Relaxed point defects in Zn3Cd2Se3S2 (Cmc21)

Each is one defect in a periodic cell, named by the atoms that it adds and removes. Nearby atoms may have rearranged, and its site needn't be the most stable one. Unless it was free, the lattice is the bulk crystal's, which may come from another functional.

One S vacancy (Cd12S11Se18Zn18, charge +2), relaxed in r2SCAN:
59
Lattice="0 7.0286 -6.6466 -10.1528 3.5143 0 0 7.0286 13.2932" pbc="T T T"
Se -1.921 5.91 -4.203
Se -8.215 9.426 -4.226
S -3.982 9.249 -4.047
Zn -2.029 8.182 -3.356
Zn 0 4.654 -3.341
Cd -6.127 8.214 -3.19
Zn -8.753 11.463 -3.157
Se -8.274 4.591 -0.855
Se -10.152 8.136 -0.865
Se -1.944 8.141 -0.892
Se -8.22 11.648 -0.855
S -3.905 4.752 -0.669
Cd -6.091 5.875 -0.558
S -6.196 8.345 -0.638
Cd -4.066 2.322 0.044
Zn -0.052 2.32 -0.023
Zn -1.958 5.85 -0.044
Zn -8.205 9.331 -0.014
Zn -0.02 9.363 0.028
Cd -4.014 9.397 0.138
Se -1.882 5.994 2.419
Se -8.229 9.453 2.442
Se -0.072 2.453 2.451
Se -10.152 12.958 2.476
S -6.197 12.751 2.618
S -3.874 9.312 2.656
Zn -8.187 11.78 3.327
Zn -10.148 15.264 3.332
Zn -10.128 8.262 3.384
Zn -1.928 8.254 3.392
Cd -4.002 11.759 3.458
Cd -3.503 4.415 3.597
Cd -6.064 8.765 3.619
Se -0.002 4.635 5.817
Se -1.952 8.127 5.808
Se -8.198 11.638 5.782
Se -0.017 11.638 5.789
S -3.941 4.791 5.991
S -6.208 8.314 6.033
S -3.97 11.815 5.995
S -6.228 15.296 5.982
Zn -10.149 12.849 6.637
Zn -1.981 12.842 6.628
Zn -8.198 16.333 6.589
Cd -6.1 5.897 6.742
Zn -1.962 5.851 6.68
Zn -8.2 9.366 6.692
Cd -4.017 9.418 6.809
Cd -6.12 12.899 6.818
Se -1.92 5.943 9.111
Se -8.197 9.426 9.13
Se -10.151 12.921 9.102
S -3.96 9.234 9.325
S -6.195 12.798 9.39
Zn -1.969 8.229 9.966
Cd -3.998 11.639 10.045
Zn -8.197 11.718 9.955
Cd -6.117 8.124 10.089
Se -1.953 8.108 12.419

One S vacancy (Cd12S11Se18Zn18, charge -2), relaxed in r2SCAN:
59
Lattice="0 7.0286 -6.6466 -10.1528 3.5143 0 0 7.0286 13.2932" pbc="T T T"
Se -2.057 5.996 -4.162
Se -8.242 9.396 -4.222
S -4.067 9.53 -3.858
Zn -0.065 4.786 -3.327
Zn -2.106 8.363 -3.329
Cd -6.12 8.182 -3.117
Cd -4.122 4.702 -3.04
Se -8.102 11.616 -1.099
Se -8.258 4.593 -0.93
Se -0.01 4.652 -0.859
Se -1.914 8.124 -0.879
S -6.221 8.082 -0.577
S -4.123 4.913 -0.509
Zn -10.029 12.809 -0.124
Zn -0.023 2.304 -0.042
Zn -2.027 5.811 0.01
Zn -8.093 9.357 -0.009
Cd -4.088 9.296 0.11
Cd -4.109 2.493 0.241
Cd -6.452 5.804 0.928
Se -0.086 2.401 2.426
Se -1.799 5.93 2.449
Se -10.029 12.913 2.395
Se -7.922 9.301 2.48
S -3.86 9.303 2.641
S -6.179 12.794 2.651
Zn -7.994 4.835 2.814
Zn -9.991 8.24 3.228
Zn -1.894 8.239 3.224
Zn -8.101 11.612 3.289
Zn -10.112 15.225 3.293
Cd -4.011 11.681 3.385
Cd -4.251 5.185 3.488
Cd -5.668 7.528 3.46
Se -10.13 8.13 5.744
Se -1.961 8.096 5.737
Se -8.222 11.641 5.771
Se -0.062 11.644 5.773
S -6.204 8.286 5.964
S -3.974 11.805 5.95
S -6.212 15.349 5.973
S -3.928 4.695 6.065
Zn -1.974 5.781 6.628
Zn -8.168 9.317 6.614
Zn -0.048 9.325 6.623
Zn -8.23 16.373 6.606
Cd -6.101 5.856 6.733
Cd -4.062 9.38 6.747
Zn -2.034 12.883 6.66
Cd -6.121 12.929 6.754
Se -1.894 5.952 9.105
Se -8.193 9.451 9.078
Se -0.052 9.475 9.095
S -3.945 9.334 9.312
S -6.237 12.808 9.288
Zn -1.987 8.245 9.992
Zn -8.234 11.757 9.953
Cd -6.09 8.181 10.075
Se -2.052 8.171 12.457

One S vacancy (Cd12S11Se18Zn18, charge +1, atomic moments summing to 0.4 μB), relaxed in r2SCAN:
59
Lattice="0 7.0286 -6.6466 -10.1528 3.5143 0 0 7.0286 13.2932" pbc="T T T"
Se -1.95 5.973 -4.183
Se -8.192 9.42 -4.204
S -4.002 9.431 -3.979
Zn -0.017 4.696 -3.342
Zn -2.063 8.293 -3.343
Cd -6.07 8.196 -3.184
Zn -8.665 11.493 -3.152
Se -10.142 8.143 -0.862
Se -1.937 8.151 -0.888
Se -8.207 4.619 -0.826
Se -8.192 11.64 -0.826
S -3.894 4.763 -0.666
S -6.184 8.336 -0.633
Cd -6.045 5.897 -0.17
Zn -0.023 2.317 -0.024
Zn -1.94 5.866 -0.01
Zn -8.19 9.322 0.045
Zn -0.005 9.359 0.027
Cd -4.05 2.337 0.123
Cd -4.003 9.453 0.112
Se -1.908 5.96 2.44
Se -0.045 2.441 2.454
Se -8.127 9.345 2.499
Se -10.096 12.935 2.484
S -3.906 9.269 2.642
S -6.189 12.766 2.661
Zn -1.925 8.25 3.322
Zn -8.134 11.689 3.335
Zn -10.14 15.258 3.32
Cd -4.154 4.9 3.368
Cd -5.978 7.999 3.398
Zn -10.142 8.257 3.371
Cd -4.029 11.679 3.465
Se -0.002 4.632 5.818
Se -1.943 8.142 5.775
Se -8.204 11.638 5.791
Se -0.004 11.654 5.794
S -3.956 4.82 5.921
S -6.211 8.284 5.931
S -3.953 11.814 6
S -6.208 15.317 5.987
Zn -1.981 5.852 6.635
Zn -8.175 9.344 6.648
Zn -10.152 12.854 6.645
Zn -1.976 12.853 6.647
Zn -8.184 16.35 6.612
Cd -6.063 5.919 6.792
Cd -4.054 9.39 6.752
Cd -6.114 12.904 6.788
Se -1.942 5.91 9.094
Se -8.192 9.443 9.112
Se -0.004 9.42 9.119
S -3.949 9.25 9.293
S -6.196 12.805 9.348
Zn -1.978 8.204 9.955
Zn -8.177 11.739 9.975
Cd -6.105 8.151 10.091
Cd -4.02 11.659 10.056
Se -1.951 8.121 12.422

One S vacancy (Cd12S11Se18Zn18, charge -1, atomic moments summing to 0.5 μB), relaxed in r2SCAN:
59
Lattice="0 7.0286 -6.6466 -10.1528 3.5143 0 0 7.0286 13.2932" pbc="T T T"
Se -2.026 5.991 -4.163
Se -8.191 9.421 -4.2
S -4.039 9.501 -3.892
Zn -0.04 4.785 -3.327
Zn -2.067 8.341 -3.329
Cd -4.098 4.683 -3.064
Cd -6.087 8.165 -3.105
Se -8.12 11.638 -1.047
Se -0.018 4.668 -0.856
Se -1.934 8.136 -0.88
Se -8.184 4.635 -0.844
S -6.214 8.106 -0.561
S -4.118 4.892 -0.521
Zn -0.011 2.322 -0.05
Zn -10.076 12.825 -0.092
Zn -2.042 5.825 0.001
Zn -8.109 9.352 -0.02
Cd -4.084 9.364 0.082
Cd -4.082 2.456 0.201
Cd -6.344 5.815 0.902
Se -0.045 2.418 2.425
Se -10.053 12.907 2.412
Se -1.878 5.932 2.453
Se -8.009 9.312 2.469
S -3.917 9.249 2.629
S -6.182 12.781 2.658
Zn -8.072 4.797 3.008
Zn -1.918 8.242 3.248
Cd -5.864 7.593 3.327
Zn -10.067 8.249 3.274
Zn -8.111 11.63 3.309
Zn -10.119 15.229 3.292
Cd -4.303 5.094 3.373
Cd -4.024 11.643 3.408
Se -1.938 8.123 5.747
Se -10.133 8.136 5.765
Se -8.204 11.63 5.778
Se -0.03 11.664 5.784
S -6.198 8.257 5.875
S -3.953 4.757 5.951
S -3.965 11.797 5.958
S -6.202 15.338 5.977
Zn -1.98 5.807 6.606
Zn -8.143 9.309 6.615
Zn -0.006 9.339 6.639
Zn -8.198 16.379 6.624
Cd -4.07 9.365 6.728
Zn -2.021 12.877 6.656
Cd -6.098 5.876 6.769
Cd -6.111 12.919 6.756
Se -1.922 5.924 9.087
Se -8.187 9.453 9.091
Se -0.014 9.463 9.119
S -3.946 9.315 9.294
S -6.211 12.81 9.296
Zn -1.984 8.233 9.969
Zn -8.18 11.762 9.995
Cd -6.089 8.174 10.085
Se -2.01 8.162 12.441

One Se vacancy (Cd12S12Se17Zn18, charge +2), relaxed in r2SCAN:
59
Lattice="0 7.0286 -6.6466 -10.1528 3.5143 0 0 7.0286 13.2932" pbc="T T T"
Se -1.946 5.909 -4.2
Se -8.195 9.44 -4.158
S -3.923 9.254 -4.004
Zn -0.013 4.691 -3.373
Zn -1.969 8.176 -3.346
Cd -6.066 8.14 -3.235
Se -8.22 4.589 -0.878
Se -0.051 4.597 -0.875
Se -1.959 8.13 -0.876
Se -8.197 11.688 -0.836
S -3.948 4.781 -0.658
S -6.184 8.293 -0.651
Zn -8.181 9.318 -0.659
Zn -0.006 2.27 -0.051
Cd -6.128 5.847 0.043
Zn -1.996 5.842 -0.033
Zn -0.038 9.317 0.006
Cd -4.058 2.36 0.1
Cd -4.034 9.445 0.069
Se -10.137 5.876 2.433
Se -1.92 5.967 2.443
Se -0.024 9.455 2.466
S -6.221 5.745 2.602
S -3.891 9.318 2.614
S -6.169 12.786 2.666
Zn -8.173 4.71 3.343
Zn -0.013 11.803 3.329
Cd -4.057 4.618 3.387
Zn -1.95 8.25 3.385
Zn -0.477 4.419 3.504
Cd -4.013 11.699 3.518
Zn -8.173 12.309 3.549
Cd -5.636 7.901 3.623
Se -0.024 4.62 5.836
Se -1.962 8.137 5.807
Se -8.216 11.661 5.825
Se -0.002 11.661 5.794
S -3.954 4.817 5.932
S -6.199 8.311 5.989
S -3.959 11.822 6.016
S -6.22 15.325 5.981
Zn -8.181 9.345 6.628
Zn -1.975 12.866 6.64
Zn -2.007 5.856 6.676
Zn -0.032 9.368 6.675
Zn -8.182 16.363 6.653
Cd -6.078 5.894 6.792
Cd -4.033 9.434 6.816
Cd -6.093 12.939 6.812
Se -1.966 5.938 9.112
Se -8.204 9.428 9.075
Se -0.002 9.412 9.121
S -3.939 9.276 9.323
S -6.205 12.763 9.332
Zn -1.974 8.231 9.978
Zn -8.182 11.724 9.957
Cd -6.086 8.215 10.097
Cd -4.036 11.681 10.098
Se -1.963 8.124 12.426

One Se vacancy (Cd12S12Se17Zn18, charge -2), relaxed in r2SCAN:
59
Lattice="0 7.0286 -6.6466 -10.1528 3.5143 0 0 7.0286 13.2932" pbc="T T T"
Se -1.997 6.014 -4.206
Se -8.22 9.469 -4.174
S -4.003 9.377 -3.938
Zn -0.069 4.716 -3.409
Zn -1.983 8.354 -3.309
Cd -6.138 8.209 -3.104
Se -0.165 4.54 -0.998
Se -1.938 8.166 -0.855
Se -8.21 4.624 -0.84
Se -8.23 11.5 -0.79
S -4.043 4.82 -0.621
S -6.289 8.342 -0.573
Zn -0.055 2.273 0.002
Zn -2.025 5.854 -0.014
Zn -10.084 12.904 0.053
Cd -4.064 2.396 0.163
Cd -4.058 9.402 0.163
Cd -6.179 5.953 0.287
Zn -8.377 9.193 0.272
Zn -9.591 8.494 2.237
Se -1.832 5.892 2.429
Se -10.135 5.967 2.454
Se -9.956 12.764 2.535
S -6.127 12.796 2.644
S -3.971 9.199 2.687
S -6.275 6.028 2.81
Zn -1.932 8.211 3.249
Zn -10.092 15.1 3.329
Zn -8.149 4.766 3.373
Cd -4.077 4.847 3.417
Cd -6.699 8.901 3.373
Zn -7.809 11.284 3.417
Cd -3.995 11.623 3.38
Se -10.082 8.105 5.717
Se -1.954 8.083 5.762
Se -0.011 11.635 5.826
Se -8.206 11.61 5.883
S -3.926 4.783 5.974
S -6.242 8.258 5.98
S -3.977 11.763 5.96
S -6.198 15.31 5.997
Zn -1.867 5.74 6.605
Zn -0.023 9.289 6.637
Zn -2.028 12.821 6.635
Cd -6.139 5.853 6.721
Zn -8.206 9.269 6.718
Cd -4.09 9.318 6.717
Zn -8.176 16.37 6.657
Cd -6.114 12.887 6.796
Se -1.86 5.866 9.104
Se -0.006 9.405 9.102
Se -8.191 9.422 9.187
S -3.914 9.291 9.291
S -6.193 12.816 9.351
Zn -1.97 8.179 9.955
Zn -8.168 11.741 9.987
Cd -6.06 8.149 10.085
Cd -4.026 11.694 10.131
Se -2.009 8.091 12.423

One Se vacancy (Cd12S12Se17Zn18, charge +1, atomic moments summing to 0.4 μB), relaxed in r2SCAN:
59
Lattice="0 7.0286 -6.6466 -10.1528 3.5143 0 0 7.0286 13.2932" pbc="T T T"
Se -1.947 5.915 -4.191
Se -8.185 9.421 -4.164
S -3.911 9.307 -3.988
Zn -0.008 4.693 -3.361
Zn -1.973 8.199 -3.329
Cd -6.04 8.146 -3.246
Se -8.2 4.597 -0.867
Se -0.029 4.597 -0.863
Se -1.948 8.133 -0.862
Se -8.183 11.662 -0.842
S -3.939 4.789 -0.653
S -6.151 8.272 -0.675
Zn -8.146 9.3 -0.534
Zn -10.145 5.784 -0.024
Zn -1.979 5.845 -0.005
Zn -0.01 9.307 0.02
Cd -4.044 2.371 0.118
Cd -6.117 5.848 0.134
Cd -4.018 9.442 0.154
Se -10.118 5.868 2.457
Se -1.841 5.939 2.46
Se -0.027 9.41 2.49
S -6.162 12.778 2.634
S -6.203 5.831 2.669
S -4.028 9.214 2.671
Zn -8.111 4.703 3.317
Cd -6.477 8.366 3.291
Zn -0.006 11.758 3.331
Cd -4.041 4.715 3.406
Zn -2.036 8.229 3.369
Zn -0.203 4.51 3.466
Cd -4.021 11.613 3.465
Zn -8.147 12.156 3.504
Se -1.952 8.134 5.807
Se -8.212 11.645 5.83
Se -10.148 15.17 5.801
Se -10.133 8.131 5.854
S -6.203 8.309 5.901
S -3.927 4.798 5.956
S -3.947 11.81 5.988
S -6.203 15.321 5.987
Zn -1.976 12.851 6.645
Zn -1.978 5.845 6.671
Cd -6.059 5.93 6.73
Zn -8.117 9.318 6.667
Zn -0.025 9.359 6.671
Zn -8.174 16.361 6.654
Cd -4.072 9.397 6.763
Cd -6.084 12.919 6.789
Se -1.959 5.913 9.121
Se -8.198 9.424 9.116
Se -0.003 9.409 9.128
S -3.931 9.267 9.301
S -6.194 12.76 9.319
Zn -1.974 8.209 9.983
Zn -8.175 11.73 9.97
Cd -6.073 8.184 10.097
Cd -4.031 11.667 10.103
Se -1.953 8.121 12.437

One Cd vacancy (Cd11S12Se18Zn18, charge -1, atomic moments summing to 0.7 μB), relaxed in r2SCAN:
59
Lattice="0 7.0286 -6.6466 -10.1528 3.5143 0 0 7.0286 13.2932" pbc="T T T"
Se -1.957 5.923 -4.185
Se -8.197 9.432 -4.175
S -3.955 9.251 -3.989
Zn 0 4.726 -3.316
Zn -1.979 8.232 -3.313
Cd -4.045 4.675 -3.077
Cd -6.107 8.145 -3.118
Se -1.965 8.132 -0.851
Se -8.217 11.643 -0.868
Se -8.133 4.678 -0.833
Se -0.012 4.658 -0.847
S -4.067 4.883 -0.604
S -6.263 8.144 -0.63
Zn -2.056 5.788 -0.03
Zn -10.081 5.857 -0.002
Zn -8.11 9.316 -0.029
Zn -0.014 9.34 -0.013
Cd -4.027 2.509 0.113
Cd -4.164 9.307 0.082
S -6.224 5.722 2.481
Se -10.148 5.906 2.478
Se -1.962 5.898 2.461
Se -8.203 9.438 2.455
Se -0.007 9.43 2.469
S -3.963 9.249 2.648
S -6.208 12.794 2.644
Zn -8.102 4.739 3.303
Zn -0.002 4.709 3.305
Zn -1.986 8.196 3.295
Zn -8.176 11.725 3.312
Zn -10.15 15.258 3.326
Cd -4.155 4.672 3.392
Cd -6.123 8.033 3.37
Cd -4.054 11.655 3.414
Se -1.945 8.137 5.778
Se -10.152 8.153 5.794
Se -8.2 11.654 5.778
Se -10.119 15.207 5.806
S -6.204 8.307 5.946
S -3.957 4.741 5.968
S -3.939 11.829 5.957
S -6.164 15.34 5.979
Zn -2.002 5.818 6.632
Zn -8.173 9.347 6.647
Zn -10.147 12.871 6.649
Zn -1.97 12.877 6.649
Cd -6.102 5.883 6.732
Zn -8.118 16.44 6.654
Cd -4.054 9.413 6.759
Cd -6.1 12.933 6.771
Se -1.95 5.931 9.103
Se -8.207 9.453 9.116
Se -10.146 12.944 9.12
S -3.94 9.298 9.301
S -6.192 12.776 9.286
Zn -1.976 8.235 9.979
Zn -8.158 11.76 10.033
Cd -6.094 8.177 10.091
Se -1.912 8.157 12.442

One Zn vacancy (Cd12S12Se18Zn17, charge -2), relaxed in r2SCAN:
59
Lattice="0 7.0286 -6.6466 -10.1528 3.5143 0 0 7.0286 13.2932" pbc="T T T"
Se -1.945 5.947 -4.196
Se -8.201 9.451 -4.197
S -3.947 9.259 -3.998
Zn -1.896 8.283 -3.344
Cd -6.117 8.18 -3.204
Zn -10.15 8.272 -3.248
Se -1.958 8.132 -0.858
Se -8.202 11.647 -0.86
Se -0.009 4.544 -0.843
Se -8.334 4.656 -0.834
S -6.224 8.284 -0.656
S -3.952 4.786 -0.643
Zn -1.904 5.787 -0.056
Zn -8.272 9.304 -0.066
Zn -0.006 9.336 -0.015
Cd -3.938 2.316 0.069
Cd -6.201 5.799 0.055
Cd -4.069 9.38 0.093
Se -10.145 5.916 2.393
Se -8.227 9.438 2.444
Se -1.925 5.915 2.451
Se -0.003 9.429 2.473
S -6.205 5.746 2.644
S -3.948 9.271 2.652
S -6.202 12.793 2.66
Zn -8.246 4.753 3.302
Zn -10.15 8.124 3.314
Zn -1.975 8.195 3.311
Zn -8.179 11.72 3.318
Zn -10.151 15.259 3.344
Cd -4.041 4.646 3.389
Cd -6.128 8.152 3.396
Cd -4.031 11.688 3.445
Se -1.942 8.128 5.783
Se -10.149 8.15 5.811
Se -8.211 11.648 5.786
Se -10.15 15.177 5.803
S -3.95 4.785 5.96
S -6.2 8.299 5.959
S -3.951 11.802 5.982
S -6.19 15.328 5.999
Zn -1.99 12.95 6.61
Zn -8.155 16.466 6.606
Zn -1.977 5.826 6.651
Zn -8.175 9.344 6.654
Zn -0.003 9.37 6.687
Cd -6.115 5.879 6.754
Cd -4.04 9.396 6.776
Cd -6.106 12.922 6.779
Se -1.944 5.939 9.106
Se -8.203 9.437 9.109
Se -10.149 12.954 9.127
S -3.94 9.277 9.306
S -6.203 12.773 9.314
Cd -6.097 8.188 10.117
Zn -1.968 8.233 10.076
Zn -8.174 11.736 10.074
Cd -4.013 11.707 10.117
Se -1.827 8.167 12.462

One interstitial S atom (Cd12S13Se18Zn18, charge -2), loosely relaxed in r2SCAN:
61
Lattice="0 7.0286 -6.6466 -10.1528 3.5143 0 0 7.0286 13.2932" pbc="T T T"
Se -1.953 5.913 -4.214
Se -8.263 9.451 -4.16
S -3.984 9.271 -3.948
Cd -6.16 8.135 -3.266
Zn -2.045 8.167 -3.26
Zn -0.032 4.719 -3.239
Se -8.254 4.625 -0.87
Se -8.247 11.67 -0.896
Se -2.034 8.125 -0.812
Se -10.092 8.195 -0.8
S -6.2 8.186 -0.767
S -3.938 4.771 -0.681
Zn -0.052 2.374 -0.023
Zn -1.945 5.815 0.011
Zn -0.04 9.267 0.039
Cd -6.119 5.845 0.116
Cd -3.987 2.393 0.181
Zn -7.92 9.462 0.277
Cd -4.136 9.451 0.263
S -6.15 10.586 1.602
Se -0.119 2.277 2.45
Se -2.058 5.834 2.466
Se -9.976 12.839 2.492
S -6.291 5.812 2.639
Se -8.604 9.166 2.662
S -3.638 9.118 2.808
S -6.143 13.341 2.922
Zn -7.842 11.621 3.1
Zn -8.238 4.738 3.34
Cd -6.106 8.342 3.306
Cd -4.208 11.631 3.28
Zn -10.123 15.166 3.293
Zn -1.727 8.08 3.413
Zn -0.307 4.478 3.47
Cd -4.184 4.686 3.461
Se -8.136 11.605 5.689
Se -10.127 15.144 5.786
Se -0.007 4.567 5.907
S -3.872 4.83 5.941
Se -1.847 8.1 5.874
S -6.167 8.241 5.918
S -3.943 11.792 5.901
S -6.202 15.426 6.134
Zn -8.106 9.324 6.584
Zn -10.039 12.822 6.638
Zn -1.985 12.809 6.601
Zn -1.937 5.805 6.71
Cd -4.041 9.375 6.684
Cd -6.089 12.921 6.654
Zn -8.232 16.408 6.694
Cd -6.074 5.863 6.959
Se -8.274 9.516 9.069
Se -0.011 9.462 9.118
Se -1.951 5.87 9.166
S -3.872 9.365 9.248
S -6.219 12.757 9.229
Zn -1.978 8.192 9.943
Zn -8.211 11.781 9.96
Cd -4.044 11.738 10.079
Cd -6.091 8.638 10.26
Se -1.961 8.108 12.414

One interstitial S atom (Cd12S13Se18Zn18, charge -1, atomic moments summing to 0.7 μB), loosely relaxed in r2SCAN:
61
Lattice="0 7.0286 -6.6466 -10.1528 3.5143 0 0 7.0286 13.2932" pbc="T T T"
Se -1.941 5.929 -4.221
Se -8.22 9.452 -4.171
S -3.962 9.296 -3.939
Zn -0.01 4.725 -3.306
Zn -2.037 8.168 -3.252
Cd -6.126 8.15 -3.243
Se -8.237 4.616 -0.88
Se 0 4.645 -0.854
Se -8.229 11.657 -0.887
Se -2.019 8.126 -0.797
S -3.953 4.773 -0.674
S -6.223 8.226 -0.73
Zn -0.038 2.34 -0.033
Zn -1.978 5.813 0.022
Zn -0.023 9.277 0.038
Cd -6.124 5.854 0.107
Zn -8.108 9.371 0.126
Cd -3.998 2.389 0.181
Cd -4.149 9.398 0.289
S -6.38 10.453 1.823
Se -0.089 2.259 2.448
Se -2.04 5.847 2.497
Se -8.673 9.196 2.536
Se -9.962 12.883 2.491
S -6.265 5.819 2.642
S -3.656 9.163 2.796
S -6.025 13.291 2.825
Zn -7.859 11.747 3.189
Zn -8.199 4.73 3.333
Zn -10.094 15.213 3.304
Zn -1.725 8.129 3.391
Cd -6.137 8.294 3.353
Cd -4.104 11.645 3.365
Zn -0.335 4.421 3.482
Cd -4.176 4.689 3.519
Se -8.137 11.619 5.69
Se -1.869 8.085 5.846
Se -10.121 15.149 5.788
Se -0.024 4.578 5.887
S -6.191 8.258 5.914
S -3.935 11.798 5.938
S -3.956 4.782 6.036
S -6.187 15.401 6.074
Zn -8.123 9.34 6.587
Zn -10.07 12.823 6.627
Zn -1.971 12.836 6.602
Zn -1.981 5.802 6.716
Cd -4.039 9.371 6.678
Cd -6.084 12.924 6.686
Zn -8.196 16.393 6.679
Cd -6.131 5.871 6.926
Se -8.22 9.503 9.065
Se -10.129 12.972 9.099
Se -1.915 5.898 9.159
S -3.831 9.384 9.23
S -6.194 12.778 9.247
Zn -1.945 8.223 9.938
Zn -8.177 11.779 9.949
Cd -4.023 11.745 10.081
Cd -6.022 8.598 10.203
Se -1.963 8.119 12.404

One interstitial Se atom (Cd12S12Se19Zn18, charge -2), loosely relaxed in r2SCAN:
61
Lattice="0 7.0286 -6.6466 -10.1528 3.5143 0 0 7.0286 13.2932" pbc="T T T"
Se -1.966 5.916 -4.251
Se -8.263 9.458 -4.187
S -3.999 9.27 -3.963
Zn -0.039 4.738 -3.285
Cd -6.175 8.132 -3.277
Zn -2.064 8.16 -3.29
Se -8.259 4.627 -0.902
Se -8.214 11.652 -0.912
Se -1.997 8.113 -0.842
Se -10.123 8.18 -0.839
S -6.21 8.201 -0.782
S -3.961 4.777 -0.715
Zn -0.056 2.357 -0.046
Zn -1.973 5.805 -0.011
Zn -10.147 12.778 0.013
Cd -6.134 5.859 0.09
Cd -3.995 2.408 0.17
Zn -8.025 9.393 0.231
Cd -4.072 9.414 0.244
Se -6.127 10.573 1.642
Se -0.13 2.253 2.421
Se -2.084 5.816 2.437
Se -9.968 12.846 2.471
S -6.301 5.81 2.612
Se -8.649 9.157 2.638
S -3.591 9.094 2.798
S -6.127 13.404 2.912
Zn -7.854 11.678 3.128
Zn -8.245 4.741 3.328
Cd -6.113 8.32 3.288
Cd -4.175 11.644 3.283
Zn -10.111 15.179 3.267
Zn -0.334 4.455 3.428
Zn -1.701 8.055 3.391
Cd -4.205 4.684 3.455
Se -8.134 11.616 5.674
Se -10.131 15.146 5.762
S -3.87 4.819 5.928
Se -10.152 8.072 5.87
Se -1.835 8.086 5.855
S -6.165 8.26 5.886
S -3.941 11.8 5.884
S -6.203 15.446 6.105
Zn -8.112 9.329 6.554
Cd -4.023 9.375 6.642
Zn -10.045 12.823 6.624
Zn -1.984 12.83 6.568
Cd -6.086 12.945 6.614
Zn -1.929 5.788 6.682
Zn -8.234 16.412 6.668
Cd -6.054 5.917 6.951
Se -8.277 9.537 9.034
Se -1.941 5.879 9.14
Se -0.019 9.478 9.095
S -3.861 9.381 9.208
S -6.228 12.765 9.192
Zn -1.98 8.204 9.915
Zn -8.22 11.798 9.929
Cd -4.058 11.747 10.045
Cd -6.087 8.692 10.231
Se -1.977 8.123 12.383

One interstitial Se atom (Cd12S12Se19Zn18, charge -1, atomic moments summing to 0.7 μB), loosely relaxed in r2SCAN:
61
Lattice="0 7.0286 -6.6466 -10.1528 3.5143 0 0 7.0286 13.2932" pbc="T T T"
Se -1.989 5.898 -4.287
Se -8.251 9.432 -4.195
S -3.928 9.247 -3.995
Zn -0.068 4.708 -3.396
Zn -2.05 8.094 -3.271
Cd -6.111 8.179 -3.311
Se -0.091 4.607 -0.961
Se -8.232 4.673 -0.886
Se -8.211 11.628 -0.891
Se -1.975 8.142 -0.827
S -6.153 8.293 -0.801
S -3.987 4.848 -0.656
Zn -8.185 9.282 -0.136
Zn -0.052 2.329 -0.001
Zn -1.978 5.841 -0.001
Zn -10.138 12.836 -0.019
Cd -4.002 2.447 0.136
Cd -6.165 5.957 0.179
Cd -4.097 9.406 0.229
Se -8.331 8.263 2.061
Se -6.618 10.495 2.195
Se -0.129 2.191 2.472
Se -1.919 5.858 2.463
Se -10.006 12.944 2.455
S -6.122 5.624 2.689
S -3.648 9.136 2.709
S -6.01 13.465 2.779
Zn -8.18 4.712 3.307
Cd -4.226 11.617 3.321
Zn -0.009 11.752 3.288
Zn -7.875 12.156 3.336
Zn -0.134 4.523 3.364
Cd -5.94 8.115 3.437
Zn -1.726 8.129 3.357
Cd -3.994 4.593 3.522
Se -8.179 11.691 5.729
Se -10.14 8.141 5.807
Se -1.902 8.103 5.811
Se -10.152 15.191 5.764
S -3.982 11.798 5.881
S -3.943 4.785 6.039
S -6.195 8.244 5.954
S -6.206 15.451 6.062
Zn -2.028 12.85 6.543
Zn -8.121 9.368 6.568
Zn -10.133 12.871 6.619
Zn -1.963 5.814 6.691
Cd -4.057 9.394 6.697
Cd -6.08 12.976 6.679
Zn -8.223 16.443 6.656
Cd -6.13 5.824 6.939
Se -8.284 9.552 9.044
Se -1.997 5.893 9.133
Se -0.027 9.441 9.073
S -3.841 9.436 9.236
S -6.214 12.795 9.232
Zn -1.99 8.21 9.926
Zn -8.203 11.822 9.939
Cd -4.048 11.788 10.114
Cd -6.069 8.755 10.204
Se -1.985 8.135 12.381

One interstitial Cd atom (Cd13S12Se18Zn18, charge +2), relaxed in r2SCAN:
61
Lattice="0 7.0286 -6.6466 -10.1528 3.5143 0 0 7.0286 13.2932" pbc="T T T"
Se -1.912 5.938 -4.192
Se -8.209 9.433 -4.184
S -3.918 9.283 -4.003
Zn -10.144 8.244 -3.303
Zn -1.955 8.239 -3.334
Cd -6.077 8.236 -3.197
Se -8.162 4.652 -0.866
Se -1.968 8.123 -0.891
Se -10.148 8.16 -0.858
Se -8.2 11.63 -0.89
S -3.932 4.796 -0.702
S -6.2 8.329 -0.682
Zn -0.006 9.313 -0.085
Zn -1.966 5.846 -0.005
Zn -8.174 9.353 0
Zn -10.147 5.908 0.052
Cd -4.032 9.415 0.108
Cd -4.154 2.461 0.165
Cd -5.976 5.993 0.165
Se -1.945 5.906 2.441
Se -0.003 9.289 2.394
Se -8.199 9.411 2.448
Se -10.139 5.918 2.475
S -6.196 5.728 2.649
S -3.955 9.257 2.641
S -6.203 12.781 2.628
Zn -0.011 11.497 3.192
Zn -8.174 4.709 3.314
Zn -10.151 8.235 3.312
Zn -2.012 8.182 3.296
Zn -8.142 11.694 3.284
Cd -6.108 8.142 3.428
Cd -4.074 11.649 3.414
Cd -4.026 4.657 3.459
Se -8.191 11.646 5.749
Se -0.012 4.619 5.784
Se -1.968 8.131 5.761
Se -10.151 15.143 5.788
S -3.949 11.817 5.938
S -6.201 15.333 5.945
S -3.953 4.796 5.99
S -6.234 8.29 5.965
Zn -1.976 5.827 6.575
Zn -0.002 9.213 6.637
Zn -8.2 9.342 6.559
Cd -6.125 5.878 6.734
Cd -4.085 9.401 6.675
Zn -2.033 12.834 6.69
Cd -6.096 12.917 6.699
Zn -8.128 16.349 6.696
Se -1.945 5.931 9.091
Se -8.232 9.449 9.08
Se -0.003 9.423 9.107
S -4.067 9.337 9.224
S -6.105 12.872 9.237
Zn -2.166 8.335 9.85
Zn -7.992 11.855 9.861
Cd -6.137 8.13 10.075
Cd -4.002 11.72 10.075
Cd -10.15 10.498 10.981
Se -1.981 8.164 12.422
